Relaxed structures from a DFT study of Cu substituting for Si at the Σ5 (310)[001] symmetric tilt grain boundary in fluorite CoSi2

They can include metastable forms and reference structures, such as a clean host or a free molecule. Learned potentials proposed many of the starting structures, and made any amorphous part.

A slab (58 Co, 1 Cu and 115 Si atoms, net moment 1.7 μB), relaxed in r2SCAN with the first 30 atoms held:
174
Lattice="10.6311 0 0 0 8.4046 0 0 0 37.41" pbc="T T F"
Co 8.067 4.074 16.045
Si 1.344 8.139 16.164
Si 9.346 8.125 16.172
Si 1.404 2.187 16.713
Si 9.239 2.201 16.705
Co 5.44 6.574 16.734
Si 6.723 2.365 16.77
Si 3.931 2.54 16.78
Co 0.066 6.302 16.896
Co 10.599 3.744 17.556
Si 6.369 4.648 17.812
Co 4.032 4.795 17.834
Si 8.862 5.316 17.937
Co 2.718 0.79 18.036
Si 1.79 5.16 17.973
Si 3.649 7.077 18.015
Si 7.239 7.159 17.986
Co 8.003 0.861 18.071
Si 0.05 6.97 18.975
Si 9.291 2.719 19.149
Si 6.713 2.516 19.182
Si 1.285 2.681 19.154
Si 3.923 2.696 19.159
Co 5.461 6.512 19.225
Co 7.825 4.416 19.842
Si 6.624 0.042 19.986
Si 4.031 0.055 19.976
Si 9.226 0.244 19.969
Si 1.411 0.268 19.961
Co 2.617 4.339 19.97
Co 5.285 1.551 6.803
Si 9.411 5.726 6.809
Cu 10.62 1.392 6.893
Si 4.033 5.616 6.873
Si 1.227 5.721 6.859
Co 2.645 4.089 7.521
Si 1.423 8.072 7.533
Si 9.217 8.058 7.519
Co 7.947 4.142 7.568
Si 3.979 8.31 7.589
Si 6.631 8.365 7.644
Co 5.338 6.618 8.296
Si 3.979 2.432 8.406
Si 6.637 2.432 8.4
Si 1.351 2.468 8.446
Si 9.239 2.527 8.417
Co 0.006 6.563 8.619
Co 2.643 0.708 9.241
Co 8.018 0.734 9.241
Si 6.631 4.941 9.226
Si 1.379 4.892 9.278
Si 3.995 4.903 9.25
Si 9.24 4.922 9.27
Co 5.307 3.248 10.113
Co 10.62 3.261 10.108
Si 4.026 7.434 10.051
Si 6.644 7.446 10.06
Si 1.371 7.455 10.141
Si 9.273 7.464 10.148
Si 1.325 1.565 10.929
Si 3.985 1.551 10.912
Si 6.655 1.569 10.915
Si 9.313 1.568 10.944
Co 2.718 5.77 10.935
Co 7.925 5.774 10.95
Si 1.36 4.079 11.772
Si 3.998 4.073 11.808
Si 6.624 4.086 11.789
Si 9.266 4.077 11.767
Co 0.017 8.285 11.791
Co 5.324 8.275 11.752
Co 2.667 2.376 12.603
Co 7.96 2.397 12.619
Si 1.361 6.594 12.63
Si 9.294 6.605 12.622
Si 3.998 6.606 12.674
Si 6.647 6.611 12.668
Si 9.293 0.719 13.427
Co 10.618 4.899 13.415
Si 1.366 0.689 13.455
Si 4.014 0.723 13.471
Si 6.626 0.73 13.463
Co 5.308 4.909 13.519
Si 1.279 3.172 14.248
Si 9.322 3.197 14.278
Si 3.927 3.252 14.294
Si 6.682 3.257 14.306
Co 2.677 7.458 14.375
Co 8.016 7.486 14.351
Si 6.727 5.724 15.09
Si 9.322 5.744 15.108
Si 1.323 5.763 15.056
Co 10.624 1.392 15.152
Co 5.31 1.633 15.223
Si 3.952 5.672 15.248
Si 6.65 8.331 15.947
Co 2.459 4.045 15.96
Si 4.023 8.333 15.984
Co 5.304 1.787 20.725
Co 10.595 1.866 20.807
Si 1.344 6.004 20.832
Si 9.252 6.011 20.798
Si 3.96 5.982 20.881
Si 6.672 6.018 21.014
Si 9.229 3.546 21.624
Co 2.646 7.728 21.644
Si 1.321 3.53 21.664
Si 3.978 3.489 21.664
Si 6.601 3.497 21.658
Co 7.99 7.737 21.681
Si 1.309 1.005 22.491
Si 3.985 0.997 22.503
Si 6.614 0.993 22.511
Si 9.291 1.024 22.507
Co 10.588 5.203 22.468
Co 5.29 5.163 22.566
Co 2.65 2.677 23.328
Co 7.937 2.69 23.322
Si 1.319 6.87 23.339
Si 3.961 6.874 23.354
Si 6.623 6.886 23.379
Si 9.28 6.878 23.367
Co 5.294 0.155 24.202
Co 10.617 0.16 24.159
Si 3.959 4.335 24.221
Si 6.621 4.341 24.232
Si 1.303 4.363 24.171
Si 9.282 4.357 24.179
Si 1.31 1.843 24.989
Si 9.273 1.843 25.01
Si 3.982 1.857 25.026
Si 6.615 1.855 25.036
Co 7.934 6.032 25.048
Co 2.648 6.025 25.055
Si 1.357 7.763 25.808
Si 9.239 7.757 25.817
Co 5.295 3.548 25.937
Co 10.622 3.508 25.879
Si 3.974 7.72 25.892
Si 6.587 7.699 25.916
Co 2.644 1.032 26.689
Co 7.926 0.999 26.708
Si 1.308 5.205 26.722
Si 9.295 5.204 26.677
Si 3.903 5.183 26.777
Si 6.67 5.194 26.771
Co 10.626 6.971 27.404
Si 9.303 2.638 27.535
Si 1.286 2.66 27.563
Si 3.955 2.695 27.564
Si 6.651 2.716 27.612
Co 5.243 6.834 27.667
Si 1.266 0.211 28.345
Si 6.637 0.119 28.397
Si 3.932 0.202 28.386
Si 9.239 0.172 28.419
Co 8.121 4.363 28.449
Co 2.523 4.35 28.566
Si 9.394 6.152 29.03
Si 1.229 6.143 29.167
Co 5.305 1.802 29.27
Co 10.579 1.846 29.3
Si 6.544 5.895 29.252
Si 3.79 6.162 29.255
Si 4.199 3.629 29.944
Co 10.582 4.327 30.049
Co 2.516 7.828 30.049
Si 8.759 2.903 30.141
Co 7.923 7.54 30.076
Si 1.772 2.871 30.152
Co 6.561 3.64 30.224
Si 6.992 1.158 30.643
Si 3.637 1.241 30.692
Si 8.255 5.232 30.916

A slab (58 Co, 1 Cu and 115 Si atoms, net moment 0.6 μB), relaxed in r2SCAN with the first 30 atoms held:
174
Lattice="10.6311 0 0 0 8.4046 0 0 0 37.41" pbc="T T F"
Co 8.067 4.074 16.045
Si 1.344 8.139 16.164
Si 9.346 8.125 16.172
Si 1.404 2.187 16.713
Si 9.239 2.201 16.705
Co 5.44 6.574 16.734
Si 6.723 2.365 16.77
Si 3.931 2.54 16.78
Co 0.066 6.302 16.896
Co 10.599 3.744 17.556
Si 6.369 4.648 17.812
Co 4.032 4.795 17.834
Si 8.862 5.316 17.937
Co 2.718 0.79 18.036
Si 1.79 5.16 17.973
Si 3.649 7.077 18.015
Si 7.239 7.159 17.986
Co 8.003 0.861 18.071
Si 0.05 6.97 18.975
Si 9.291 2.719 19.149
Si 6.713 2.516 19.182
Si 1.285 2.681 19.154
Si 3.923 2.696 19.159
Co 5.461 6.512 19.225
Co 7.825 4.416 19.842
Si 6.624 0.042 19.986
Si 4.031 0.055 19.976
Si 9.226 0.244 19.969
Si 1.411 0.268 19.961
Co 2.617 4.339 19.97
Si 10.622 1.452 6.503
Co 5.287 1.533 6.809
Si 9.371 5.75 6.824
Si 1.229 5.726 6.863
Si 3.931 5.684 6.883
Co 2.614 4.083 7.545
Co 7.977 4.1 7.561
Si 1.391 8.199 7.587
Si 9.22 8.178 7.566
Si 3.965 8.306 7.597
Si 6.634 8.349 7.654
Co 5.323 6.604 8.297
Si 1.301 2.383 8.418
Si 3.968 2.435 8.4
Si 6.643 2.421 8.401
Si 9.283 2.43 8.398
Co 0 6.636 8.54
Si 3.979 4.898 9.248
Si 6.645 4.932 9.205
Si 9.268 4.924 9.246
Co 2.662 0.712 9.266
Co 7.988 0.727 9.274
Si 1.341 4.91 9.27
Co 5.308 3.253 10.104
Co 10.616 3.251 10.077
Si 4.024 7.426 10.056
Si 6.633 7.428 10.064
Si 1.349 7.46 10.143
Si 9.289 7.467 10.153
Si 1.318 1.562 10.931
Si 3.994 1.557 10.923
Si 6.642 1.575 10.928
Si 9.314 1.562 10.945
Co 2.695 5.77 10.935
Co 7.941 5.765 10.937
Si 1.345 4.071 11.759
Si 3.99 4.077 11.795
Si 6.628 4.087 11.775
Si 9.278 4.07 11.752
Co 0.015 8.284 11.821
Co 5.321 8.269 11.762
Co 2.665 2.381 12.606
Co 7.961 2.401 12.62
Si 1.354 6.593 12.634
Si 9.294 6.599 12.62
Si 3.992 6.599 12.668
Si 6.652 6.604 12.656
Si 9.287 0.722 13.433
Co 10.615 4.896 13.412
Si 1.37 0.692 13.461
Si 4.014 0.725 13.472
Si 6.625 0.729 13.463
Co 5.31 4.905 13.507
Si 1.278 3.176 14.248
Si 9.322 3.198 14.279
Si 3.928 3.255 14.292
Si 6.683 3.259 14.304
Co 8.012 7.484 14.347
Co 2.679 7.458 14.372
Si 6.72 5.722 15.085
Si 9.321 5.746 15.105
Si 1.323 5.762 15.054
Co 10.623 1.396 15.156
Co 5.31 1.634 15.223
Si 3.959 5.67 15.24
Si 6.65 8.329 15.945
Co 2.46 4.046 15.961
Si 4.025 8.332 15.982
Co 5.302 1.788 20.727
Co 10.597 1.864 20.807
Si 1.345 6.007 20.829
Si 9.248 6.014 20.796
Si 3.965 5.979 20.883
Si 6.667 6.015 21.016
Si 9.233 3.55 21.617
Co 2.646 7.729 21.64
Si 1.318 3.531 21.663
Si 3.974 3.486 21.672
Si 6.599 3.5 21.654
Co 7.987 7.735 21.683
Si 1.305 1.002 22.497
Si 3.982 0.998 22.508
Si 6.611 0.992 22.511
Si 9.287 1.024 22.502
Co 10.587 5.208 22.464
Co 5.293 5.159 22.577
Co 2.639 2.677 23.34
Co 7.941 2.695 23.306
Si 1.31 6.879 23.334
Si 3.965 6.878 23.344
Si 6.63 6.881 23.38
Si 9.28 6.881 23.373
Co 5.294 0.15 24.209
Co 10.6 0.162 24.162
Si 3.967 4.324 24.228
Si 6.632 4.343 24.245
Si 1.299 4.375 24.175
Si 9.276 4.368 24.176
Si 3.957 1.831 25.036
Si 6.633 1.843 25.011
Si 1.27 1.862 24.992
Si 9.276 1.861 25.004
Co 2.653 6.044 25.036
Co 7.952 6.042 25.064
Si 1.292 7.715 25.82
Co 5.319 3.489 25.937
Co 10.596 3.545 25.88
Si 3.98 7.711 25.896
Si 6.621 7.713 25.887
Si 9.258 7.774 25.862
Co 2.558 0.98 26.667
Co 7.953 1.067 26.711
Si 1.281 5.239 26.706
Si 3.982 5.202 26.677
Si 9.277 5.22 26.735
Si 6.666 5.16 26.756
Si 3.932 2.614 27.528
Si 9.285 2.72 27.548
Co 10.613 6.972 27.509
Si 1.273 2.668 27.557
Si 6.584 2.708 27.714
Co 5.346 6.812 27.661
Si 6.628 0.196 28.235
Si 3.803 0.127 28.32
Co 2.653 4.354 28.304
Si 9.201 0.201 28.526
Si 1.196 0.265 28.468
Co 8.035 4.402 28.505
Si 9.343 6.182 29.129
Si 3.759 6.041 29.187
Co 5.148 1.617 29.267
Co 10.525 1.979 29.325
Si 1.203 5.959 29.272
Si 6.159 5.548 29.475
Si 4.071 3.499 29.89
Co 7.577 7.357 29.876
Si 1.541 3.393 30.02
Co 2.555 7.693 29.981
Si 8.644 2.818 30.177
Co 6.465 3.364 30.184
Cu 5.134 7.677 30.213
Co 10.207 4.455 30.297
Si 6.825 0.98 30.64
Si 8.001 5.123 30.939

A slab (58 Co and 116 Si atoms, net moment 0.5 μB), relaxed in r2SCAN with the first 30 atoms held:
174
Lattice="10.6311 0 0 0 8.4046 0 0 0 37.41" pbc="T T F"
Co 8.067 4.074 16.045
Si 1.344 8.139 16.164
Si 9.346 8.125 16.172
Si 1.404 2.187 16.713
Si 9.239 2.201 16.705
Co 5.44 6.574 16.734
Si 6.723 2.365 16.77
Si 3.931 2.54 16.78
Co 0.066 6.302 16.896
Co 10.599 3.744 17.556
Si 6.369 4.648 17.812
Co 4.032 4.795 17.834
Si 8.862 5.316 17.937
Co 2.718 0.79 18.036
Si 1.79 5.16 17.973
Si 3.649 7.077 18.015
Si 7.239 7.159 17.986
Co 8.003 0.861 18.071
Si 0.05 6.97 18.975
Si 9.291 2.719 19.149
Si 6.713 2.516 19.182
Si 1.285 2.681 19.154
Si 3.923 2.696 19.159
Co 5.461 6.512 19.225
Co 7.825 4.416 19.842
Si 6.624 0.042 19.986
Si 4.031 0.055 19.976
Si 9.226 0.244 19.969
Si 1.411 0.268 19.961
Co 2.617 4.339 19.97
Si 10.623 1.451 6.503
Co 5.287 1.533 6.809
Si 9.371 5.75 6.824
Si 1.227 5.724 6.862
Si 3.936 5.68 6.882
Co 2.613 4.083 7.545
Co 7.977 4.099 7.561
Si 1.392 8.197 7.587
Si 9.22 8.179 7.566
Si 3.965 8.306 7.597
Si 6.633 8.349 7.654
Co 5.323 6.604 8.299
Si 1.301 2.383 8.418
Si 3.968 2.435 8.4
Si 6.642 2.421 8.401
Si 9.283 2.429 8.398
Co -0.001 6.636 8.54
Si 3.978 4.898 9.248
Si 6.645 4.931 9.205
Si 9.268 4.924 9.246
Co 2.662 0.712 9.265
Co 7.988 0.727 9.275
Si 1.341 4.91 9.271
Co 5.308 3.253 10.104
Co 10.616 3.25 10.077
Si 4.024 7.426 10.056
Si 6.633 7.428 10.064
Si 1.349 7.46 10.143
Si 9.289 7.467 10.154
Si 1.318 1.561 10.93
Si 3.993 1.557 10.922
Si 6.641 1.575 10.928
Si 9.314 1.562 10.945
Co 2.695 5.77 10.935
Co 7.941 5.765 10.937
Si 1.345 4.071 11.759
Si 3.99 4.077 11.795
Si 6.628 4.087 11.775
Si 9.277 4.07 11.752
Co 0.015 8.284 11.821
Co 5.321 8.269 11.762
Co 2.665 2.381 12.606
Co 7.961 2.401 12.62
Si 1.354 6.593 12.634
Si 9.294 6.599 12.62
Si 3.992 6.599 12.668
Si 6.652 6.604 12.656
Si 9.287 0.722 13.434
Co 10.615 4.896 13.412
Si 1.37 0.692 13.461
Si 4.013 0.725 13.472
Si 6.625 0.729 13.463
Co 5.31 4.905 13.507
Si 1.278 3.176 14.248
Si 9.322 3.198 14.279
Si 3.928 3.255 14.292
Si 6.683 3.259 14.304
Co 8.011 7.484 14.347
Co 2.678 7.458 14.373
Si 6.72 5.721 15.085
Si 9.321 5.746 15.105
Si 1.323 5.762 15.053
Co 10.624 1.396 15.156
Co 5.31 1.634 15.222
Si 3.959 5.67 15.24
Si 6.65 8.329 15.946
Co 2.46 4.046 15.961
Si 4.025 8.332 15.982
Co 5.304 1.79 20.725
Co 10.596 1.863 20.808
Si 1.346 6.006 20.828
Si 9.246 6.012 20.793
Si 3.968 5.976 20.886
Si 6.666 6.014 21.018
Si 9.228 3.544 21.621
Co 2.646 7.73 21.639
Si 1.321 3.527 21.664
Si 3.976 3.486 21.671
Si 6.605 3.496 21.663
Co 7.99 7.736 21.68
Si 1.302 1 22.5
Si 3.985 0.999 22.502
Si 6.618 0.994 22.506
Si 9.292 1.018 22.509
Co 10.583 5.202 22.455
Co 5.295 5.157 22.585
Co 2.644 2.672 23.337
Co 7.946 2.685 23.324
Si 1.298 6.881 23.326
Si 3.965 6.877 23.337
Si 6.636 6.881 23.38
Si 9.285 6.88 23.366
Co 5.304 0.158 24.194
Co 10.598 0.16 24.174
Si 3.974 4.313 24.234
Si 6.632 4.333 24.248
Si 1.293 4.366 24.161
Si 9.285 4.363 24.178
Si 3.96 1.831 25.035
Si 6.649 1.826 25.043
Si 1.27 1.863 24.989
Si 9.272 1.851 25.032
Co 2.626 6.033 25.008
Co 7.966 6.038 25.051
Si 1.291 7.71 25.837
Si 3.952 7.713 25.833
Co 10.609 3.55 25.883
Si 6.634 7.717 25.878
Si 9.267 7.759 25.876
Co 5.333 3.471 25.962
Si 3.962 5.19 26.636
Co 2.551 0.991 26.662
Si 6.699 5.154 26.73
Si 9.301 5.249 26.742
Si 1.274 5.264 26.72
Co 7.962 1.031 26.771
Si 9.325 2.686 27.542
Si 3.939 2.609 27.556
Si 1.283 2.666 27.575
Co 5.296 6.83 27.555
Co 10.608 7.007 27.567
Si 6.58 2.691 27.76
Si 3.863 0.125 28.209
Si 6.638 0.132 28.307
Co 2.652 4.367 28.288
Co 8.101 4.365 28.474
Si 1.282 0.243 28.565
Si 9.218 0.233 28.615
Si 3.885 5.969 29.137
Si 6.392 5.713 29.204
Si 9.279 6.238 29.166
Si 1.284 6.035 29.283
Co 5.117 1.56 29.364
Co 10.564 1.994 29.356
Si 4.034 3.49 29.915
Si 1.565 3.434 30.044
Co 2.894 7.709 29.988
Co 6.438 3.479 30.127
Co 7.538 7.473 30.132
Si 8.678 2.895 30.176
Co 10.236 4.533 30.304
Si 5.193 7.839 30.426
Si 6.922 1.206 30.692
Si 7.971 5.164 30.941

A slab (58 Co, 1 Cu and 115 Si atoms, net moment 1.5 μB), relaxed in r2SCAN with the first 30 atoms held:
174
Lattice="10.6311 0 0 0 8.4046 0 0 0 37.41" pbc="T T F"
Co 8.067 4.074 16.045
Si 1.344 8.139 16.164
Si 9.346 8.125 16.172
Si 1.404 2.187 16.713
Si 9.239 2.201 16.705
Co 5.44 6.574 16.734
Si 6.723 2.365 16.77
Si 3.931 2.54 16.78
Co 0.066 6.302 16.896
Co 10.599 3.744 17.556
Si 6.369 4.648 17.812
Co 4.032 4.795 17.834
Si 8.862 5.316 17.937
Co 2.718 0.79 18.036
Si 1.79 5.16 17.973
Si 3.649 7.077 18.015
Si 7.239 7.159 17.986
Co 8.003 0.861 18.071
Si 0.05 6.97 18.975
Si 9.291 2.719 19.149
Si 6.713 2.516 19.182
Si 1.285 2.681 19.154
Si 3.923 2.696 19.159
Co 5.461 6.512 19.225
Co 7.825 4.416 19.842
Si 6.624 0.042 19.986
Si 4.031 0.055 19.976
Si 9.226 0.244 19.969
Si 1.411 0.268 19.961
Co 2.617 4.339 19.97
Si 9.463 5.46 6.654
Co 5.218 1.614 6.84
Si 4.07 5.519 6.912
Si 1.259 5.637 6.858
Si 8.707 7.624 7.249
Si 1.624 8.026 7.503
Cu 10.326 0.813 7.576
Co 2.62 4.06 7.613
Co 7.934 4.128 7.62
Si 3.982 8.304 7.599
Si 6.516 8.367 7.585
Co 5.314 6.599 8.335
Si 1.292 2.389 8.416
Si 6.628 2.415 8.405
Co 10.554 6.723 8.399
Si 3.936 2.408 8.478
Si 9.236 2.595 8.494
Co 8.122 0.67 9.088
Co 2.654 0.677 9.32
Si 3.984 4.88 9.303
Si 6.62 4.936 9.267
Si 1.311 4.957 9.279
Si 9.275 4.994 9.255
Si 6.67 7.454 10.039
Co 5.33 3.216 10.138
Co 10.612 3.323 10.124
Si 1.318 7.425 10.106
Si 4.032 7.415 10.077
Si 9.3 7.443 10.163
Si 3.992 1.548 10.95
Si 6.706 1.529 10.862
Si 1.308 1.592 10.927
Si 9.318 1.569 10.915
Co 2.68 5.779 10.94
Co 7.949 5.787 10.958
Co 5.359 8.276 11.74
Si 1.363 4.082 11.789
Si 3.99 4.08 11.803
Si 6.639 4.093 11.791
Si 9.261 4.091 11.785
Co 0.014 8.288 11.787
Co 2.665 2.378 12.614
Co 7.969 2.38 12.594
Si 1.351 6.603 12.642
Si 9.305 6.609 12.638
Si 4.002 6.607 12.66
Si 6.653 6.605 12.67
Si 9.301 0.713 13.433
Co 10.616 4.898 13.432
Si 1.363 0.69 13.457
Si 4.025 0.719 13.462
Si 6.632 0.73 13.468
Co 5.311 4.906 13.509
Si 1.278 3.171 14.257
Si 9.317 3.189 14.274
Si 3.93 3.254 14.296
Si 6.689 3.251 14.294
Co 2.684 7.461 14.371
Co 8.014 7.485 14.352
Si 6.722 5.722 15.087
Si 9.317 5.747 15.116
Si 1.333 5.767 15.06
Co 10.623 1.394 15.158
Co 5.311 1.633 15.222
Si 3.959 5.674 15.241
Si 6.65 8.329 15.947
Co 2.464 4.047 15.962
Si 4.026 8.333 15.983
Co 5.304 1.787 20.725
Co 10.595 1.866 20.807
Si 1.343 6.004 20.831
Si 9.252 6.011 20.798
Si 3.96 5.982 20.881
Si 6.672 6.018 21.014
Si 9.229 3.546 21.624
Co 2.646 7.728 21.644
Si 1.321 3.53 21.663
Si 3.978 3.489 21.664
Si 6.601 3.497 21.658
Co 7.99 7.737 21.681
Si 1.309 1.005 22.491
Si 3.985 0.997 22.503
Si 6.614 0.993 22.511
Si 9.291 1.024 22.508
Co 10.588 5.203 22.468
Co 5.29 5.163 22.565
Co 2.65 2.677 23.328
Co 7.937 2.69 23.322
Si 1.319 6.87 23.339
Si 3.961 6.874 23.354
Si 6.623 6.886 23.379
Si 9.28 6.878 23.367
Co 5.293 0.155 24.202
Co 10.616 0.16 24.159
Si 3.959 4.335 24.22
Si 6.621 4.341 24.232
Si 1.303 4.363 24.171
Si 9.282 4.357 24.179
Si 1.31 1.843 24.989
Si 9.273 1.843 25.01
Si 3.982 1.857 25.027
Si 6.615 1.854 25.036
Co 7.934 6.031 25.048
Co 2.648 6.025 25.055
Si 1.357 7.763 25.808
Si 9.239 7.757 25.817
Co 5.295 3.548 25.937
Co 10.622 3.508 25.879
Si 3.974 7.72 25.892
Si 6.587 7.698 25.916
Co 2.644 1.032 26.689
Co 7.925 0.999 26.707
Si 1.308 5.205 26.722
Si 9.295 5.204 26.677
Si 3.903 5.183 26.776
Si 6.67 5.194 26.771
Co 10.626 6.971 27.404
Si 9.303 2.638 27.535
Si 1.286 2.66 27.563
Si 3.955 2.695 27.564
Si 6.65 2.716 27.612
Co 5.243 6.834 27.667
Si 1.266 0.211 28.345
Si 6.637 0.119 28.397
Si 3.932 0.202 28.386
Si 9.239 0.172 28.419
Co 8.12 4.363 28.448
Co 2.523 4.35 28.566
Si 9.394 6.151 29.03
Si 1.229 6.143 29.167
Co 5.305 1.801 29.27
Co 10.579 1.845 29.299
Si 6.543 5.894 29.251
Si 3.79 6.162 29.255
Si 4.199 3.628 29.944
Co 10.582 4.327 30.049
Co 2.516 7.828 30.049
Si 8.759 2.902 30.141
Co 7.923 7.54 30.076
Si 1.772 2.871 30.151
Co 6.561 3.64 30.224
Si 6.992 1.158 30.643
Si 3.637 1.241 30.692
Si 8.255 5.232 30.915

A slab (58 Co, 1 Cu and 115 Si atoms, net moment 1.5 μB), relaxed in r2SCAN with the first 30 atoms held:
174
Lattice="10.6311 0 0 0 8.4046 0 0 0 37.41" pbc="T T F"
Co 8.067 4.074 16.045
Si 1.344 8.139 16.164
Si 9.346 8.125 16.172
Si 1.404 2.187 16.713
Si 9.239 2.201 16.705
Co 5.44 6.574 16.734
Si 6.723 2.365 16.77
Si 3.931 2.54 16.78
Co 0.066 6.302 16.896
Co 10.599 3.744 17.556
Si 6.369 4.648 17.812
Co 4.032 4.795 17.834
Si 8.862 5.316 17.937
Co 2.718 0.79 18.036
Si 1.79 5.16 17.973
Si 3.649 7.077 18.015
Si 7.239 7.159 17.986
Co 8.003 0.861 18.071
Si 0.05 6.97 18.975
Si 9.291 2.719 19.149
Si 6.713 2.516 19.182
Si 1.285 2.681 19.154
Si 3.923 2.696 19.159
Co 5.461 6.512 19.225
Co 7.825 4.416 19.842
Si 6.624 0.042 19.986
Si 4.031 0.055 19.976
Si 9.226 0.244 19.969
Si 1.411 0.268 19.961
Co 2.617 4.339 19.97
Si 10.623 1.451 6.503
Co 5.287 1.533 6.808
Si 9.371 5.75 6.824
Si 1.227 5.724 6.862
Si 3.936 5.68 6.882
Co 2.613 4.083 7.545
Co 7.977 4.099 7.561
Si 1.393 8.197 7.587
Si 9.22 8.179 7.566
Si 3.965 8.306 7.597
Si 6.633 8.349 7.654
Co 5.323 6.604 8.299
Si 1.301 2.383 8.418
Si 3.968 2.435 8.399
Si 6.642 2.421 8.401
Si 9.284 2.43 8.398
Co 0 6.637 8.54
Si 3.979 4.898 9.248
Si 6.645 4.932 9.205
Si 9.268 4.924 9.246
Co 2.662 0.712 9.265
Co 7.988 0.727 9.275
Si 1.341 4.91 9.27
Co 5.308 3.253 10.104
Co 10.616 3.251 10.077
Si 4.024 7.426 10.056
Si 6.633 7.428 10.065
Si 1.349 7.46 10.143
Si 9.289 7.467 10.153
Si 1.318 1.562 10.93
Si 3.994 1.557 10.922
Si 6.642 1.575 10.928
Si 9.314 1.562 10.945
Co 2.695 5.77 10.935
Co 7.941 5.765 10.936
Si 1.345 4.071 11.759
Si 3.99 4.077 11.795
Si 6.628 4.087 11.775
Si 9.278 4.07 11.752
Co 0.015 8.284 11.82
Co 5.321 8.269 11.762
Co 2.665 2.381 12.606
Co 7.961 2.401 12.62
Si 1.354 6.593 12.634
Si 9.294 6.599 12.62
Si 3.992 6.599 12.668
Si 6.652 6.604 12.656
Si 9.287 0.722 13.433
Co 10.615 4.896 13.412
Si 1.37 0.692 13.461
Si 4.014 0.725 13.472
Si 6.625 0.729 13.463
Co 5.31 4.905 13.506
Si 1.278 3.176 14.248
Si 9.323 3.198 14.279
Si 3.928 3.255 14.292
Si 6.683 3.259 14.304
Co 8.012 7.484 14.347
Co 2.679 7.458 14.372
Si 6.72 5.722 15.085
Si 9.321 5.746 15.105
Si 1.323 5.762 15.054
Co 10.623 1.396 15.156
Co 5.311 1.634 15.223
Si 3.959 5.67 15.24
Si 6.65 8.329 15.945
Co 2.46 4.046 15.96
Si 4.025 8.332 15.982
Co 5.302 1.787 20.727
Co 10.598 1.864 20.807
Si 1.345 6.006 20.829
Si 9.249 6.014 20.796
Si 3.966 5.978 20.883
Si 6.666 6.014 21.016
Si 9.233 3.55 21.617
Co 2.646 7.728 21.64
Si 1.319 3.53 21.664
Si 3.974 3.485 21.672
Si 6.599 3.499 21.654
Co 7.987 7.735 21.683
Si 1.305 1.002 22.497
Si 3.982 0.997 22.508
Si 6.61 0.991 22.512
Si 9.287 1.025 22.501
Co 10.588 5.208 22.465
Co 5.292 5.157 22.577
Co 2.638 2.676 23.341
Co 7.941 2.695 23.306
Si 1.311 6.878 23.335
Si 3.966 6.877 23.342
Si 6.628 6.881 23.379
Si 9.281 6.882 23.372
Co 5.292 0.149 24.21
Co 10.599 0.164 24.161
Si 3.967 4.321 24.228
Si 6.631 4.343 24.246
Si 1.3 4.376 24.177
Si 9.276 4.368 24.176
Si 3.953 1.827 25.038
Si 6.633 1.842 25.008
Si 1.27 1.861 24.995
Si 9.276 1.863 25.007
Co 2.658 6.043 25.037
Co 7.951 6.044 25.06
Si 1.294 7.713 25.812
Co 5.317 3.482 25.935
Co 10.596 3.548 25.881
Si 3.986 7.705 25.903
Si 6.623 7.716 25.886
Si 9.257 7.777 25.862
Co 2.556 0.971 26.672
Co 7.951 1.075 26.714
Si 1.286 5.238 26.707
Si 3.99 5.202 26.681
Si 6.662 5.155 26.745
Si 9.277 5.224 26.729
Si 3.929 2.61 27.526
Co 10.619 6.974 27.501
Si 1.272 2.668 27.558
Si 9.278 2.731 27.55
Si 6.58 2.714 27.723
Co 5.368 6.807 27.673
Si 6.622 0.202 28.234
Si 3.804 0.125 28.324
Co 2.658 4.352 28.308
Si 9.204 0.199 28.519
Si 1.188 0.268 28.477
Co 8.019 4.423 28.5
Si 9.349 6.172 29.114
Si 3.753 6.048 29.178
Co 5.139 1.613 29.274
Co 10.516 1.988 29.324
Si 1.198 5.957 29.272
Si 6.126 5.53 29.521
Si 4.083 3.509 29.881
Co 7.567 7.328 29.86
Si 1.515 3.417 30.01
Co 2.551 7.693 29.982
Si 8.643 2.832 30.169
Co 6.464 3.357 30.176
Cu 5.126 7.671 30.224
Co 10.185 4.479 30.332
Si 6.822 0.97 30.631
Si 7.997 5.099 30.944
